Relaxed surfaces of Zr3AlC2 (P63/mmc)

Miller indices refer to the conventional cell with roughly a = 3.3 Å, c = 19.9 Å. A slab's termination, or an adsorbate's site, needn't be the most stable one. Unless it was free, the lattice is the bulk crystal's, which may come from another functional.

A (0001) slab (2 Al, 4 C and 6 Zr atoms), relaxed in r2SCAN+rVV10 with the first 5 atoms held:
12
Lattice="3.3288 0 0 -1.6644 2.8828 0 0 0 32.5222" pbc="T T F"
Zr 0 0 12.475
C 1.664 0.961 13.886
Zr 0 1.922 15.072
Al 0 0 17.45
Zr 0 1.922 19.827
Al 0 0 7.583
Zr 1.664 0.961 9.875
C 0 1.922 11.078
C 1.664 0.961 21.008
Zr 0 0 22.41
C 0 1.922 23.852
Zr 1.664 0.961 24.982

A (10-10) slab (8 Al, 16 C and 24 Zr atoms), relaxed in r2SCAN+rVV10 with the first 24 atoms held:
48
Lattice="3.3288 0 0 0 19.8996 0 0 0 29.4141" pbc="T T F"
C 1.664 1.412 12.305
C 1.664 8.538 12.305
Zr 1.664 12.547 12.305
Zr 1.664 17.302 12.305
Zr 0 0 13.266
Al 0 4.975 13.266
Zr 0 9.95 13.266
Al 0 14.925 13.266
Zr 1.664 2.597 14.227
Zr 1.664 7.352 14.227
C 1.664 11.361 14.227
C 1.664 18.488 14.227
C 0 1.412 15.188
C 0 8.538 15.188
Zr 0 12.547 15.188
Zr 0 17.302 15.188
Zr 1.664 0 16.148
Al 1.664 4.975 16.148
Zr 1.664 9.95 16.148
Al 1.664 14.925 16.148
Zr 0 2.597 17.109
Zr 0 7.352 17.109
C 0 11.361 17.109
C 0 18.488 17.109
Zr 1.664 2.584 8.635
Zr 1.664 7.366 8.635
Al 0 4.975 8.714
C 0 1.338 9.392
C 0 8.612 9.392
Zr 1.664 0.026 10.495
Zr 1.664 9.924 10.495
Al 1.664 4.975 10.831
Zr 0 2.637 11.35
Zr 0 7.312 11.35
C 0 11.357 11.358
C 0 18.492 11.358
C 1.664 1.407 18.056
C 1.664 8.543 18.056
Zr 1.664 12.587 18.064
Zr 1.664 17.262 18.064
Al 0 14.925 18.583
Zr 0 9.976 18.919
Zr 0 19.873 18.919
C 1.664 11.287 20.022
C 1.664 18.562 20.022
Al 1.664 14.925 20.7
Zr 0 12.534 20.779
Zr 0 17.316 20.779

A (10-11) slab (8 Al, 16 C and 24 Zr atoms), relaxed in r2SCAN+rVV10 with the first 26 atoms held:
48
Lattice="3.3288 0 0 1.6644 20.1073 0 0 0 29.3998" pbc="T T F"
C 1.664 0.708 11.744
Al 1.664 14.357 11.78
C 3.329 10.693 12.22
Zr 1.664 19.281 12.493
C 1.664 7.761 12.766
Al 3.329 4.097 13.206
C 3.329 17.746 13.241
Zr 1.664 11.729 13.341
Zr 1.664 1.606 13.816
Zr 3.329 9.02 13.919
Zr 1.664 16.435 14.022
Zr 1.664 6.312 14.498
C 3.329 0.295 14.597
Al 3.329 13.944 14.633
C 1.664 10.28 15.073
Zr 3.329 18.867 15.346
C 3.329 7.348 15.619
Al 1.664 3.684 16.059
C 1.664 17.333 16.094
Zr 3.329 11.315 16.194
Zr 3.329 1.193 16.669
Zr 1.664 8.607 16.772
Zr 3.329 16.021 16.875
Zr 3.329 5.899 17.351
Al 1.664 13.531 17.486
C 3.329 19.989 17.45
Zr 1.664 2.423 8.279
Al 3.329 4.768 8.696
C 3.329 1.078 8.85
Zr 1.664 7.14 8.96
Zr 3.329 19.736 9.74
C 3.329 8.257 9.894
C 1.664 18.191 10.381
Al 1.664 4.456 10.789
Zr 3.329 2.067 10.976
Zr 3.329 16.894 11.128
Zr 1.664 9.406 11.169
Zr 3.329 6.693 11.64
C 3.329 9.813 17.899
Zr 1.664 18.456 18.084
C 1.664 6.939 18.465
Zr 1.664 10.931 18.99
C 3.329 16.966 18.98
Zr 3.329 8.238 19.511
Zr 1.664 15.673 19.646
Al 3.329 13.213 19.921
C 1.664 9.434 20.823
Zr 3.329 10.563 21.609

A (20-21) slab (16 Al, 32 C and 48 Zr atoms), relaxed in r2SCAN+rVV10 with the first 59 atoms held:
96
Lattice="3.3288 0 0 1.6644 39.9035 0 0 0 30.4027" pbc="T T F"
Zr 3.329 36.966 11.745
C 3.329 11.054 11.795
Al 1.664 24.601 11.813
C 1.664 1.061 12.035
Zr 1.664 29.563 12.172
C 3.329 18.162 12.31
C 1.664 8.169 12.55
Al 1.664 34.525 12.532
Zr 3.329 22.161 12.6
Zr 1.664 12.167 12.839
Zr 3.329 26.903 12.943
Zr 1.664 39.487 12.891
Zr 1.664 16.91 13.183
C 3.329 30.902 13.233
Al 3.329 4.545 13.251
C 1.664 20.908 13.472
Zr 3.329 9.507 13.61
C 3.329 38.01 13.748
Zr 1.664 2.105 14.037
Al 3.329 14.469 13.969
C 1.664 28.016 13.987
Zr 3.329 19.431 14.329
Zr 1.664 32.015 14.277
Zr 1.664 6.847 14.381
Zr 1.664 36.757 14.62
C 1.664 10.846 14.67
Al 3.329 24.393 14.688
C 3.329 0.852 14.91
Zr 3.329 29.355 15.048
C 1.664 17.954 15.185
C 3.329 7.961 15.425
Al 3.329 34.317 15.407
Zr 1.664 21.952 15.475
Zr 3.329 11.959 15.714
Zr 1.664 26.695 15.818
Zr 3.329 39.279 15.766
Al 1.664 4.337 16.126
Zr 3.329 16.702 16.058
C 1.664 30.693 16.108
C 3.329 20.7 16.348
Zr 1.664 9.299 16.485
C 1.664 37.801 16.623
Al 1.664 14.261 16.845
Zr 3.329 1.896 16.913
C 3.329 27.808 16.862
Zr 1.664 19.223 17.204
Zr 3.329 31.807 17.152
Zr 3.329 6.639 17.256
C 3.329 10.637 17.546
Zr 3.329 36.549 17.496
Al 1.664 24.185 17.563
C 1.664 0.644 17.785
Zr 1.664 29.147 17.923
C 3.329 17.746 18.061
C 1.664 7.752 18.3
Al 1.664 34.109 18.282
Zr 3.329 21.744 18.35
Zr 1.664 11.751 18.59
Zr 1.664 39.07 18.642
Zr 1.664 2.494 8.458
Al 3.329 4.873 8.706
Zr 1.664 7.265 8.802
C 3.329 1.196 9.128
C 3.329 8.452 9.649
Al 3.329 24.744 9.599
Zr 1.664 22.29 9.832
Zr 3.329 39.713 10.127
Zr 1.664 27.132 10.164
C 3.329 21.04 10.569
Al 1.664 4.723 10.817
Zr 1.664 9.683 10.841
C 1.664 38.221 10.89
C 3.329 28.293 11.062
Zr 3.329 2.351 11.17
Zr 3.329 7.016 11.507
Zr 1.664 19.635 11.567
Zr 3.329 26.519 18.747
Zr 1.664 16.45 18.923
C 3.329 30.438 18.963
C 1.664 20.487 19.209
Zr 3.329 9.108 19.256
Al 3.329 14.068 19.263
C 3.329 37.645 19.562
C 1.664 27.631 19.763
Zr 3.329 18.993 19.967
Zr 1.664 31.636 19.961
Zr 1.664 36.374 20.299
C 1.664 10.335 20.454
Zr 3.329 29.008 20.7
Al 3.329 33.963 20.734
C 1.664 17.602 20.968
Zr 3.329 11.525 21.296
Al 1.664 13.917 21.377
Zr 3.329 16.3 21.63
C 1.664 30.301 21.911
Zr 3.329 31.485 22.612
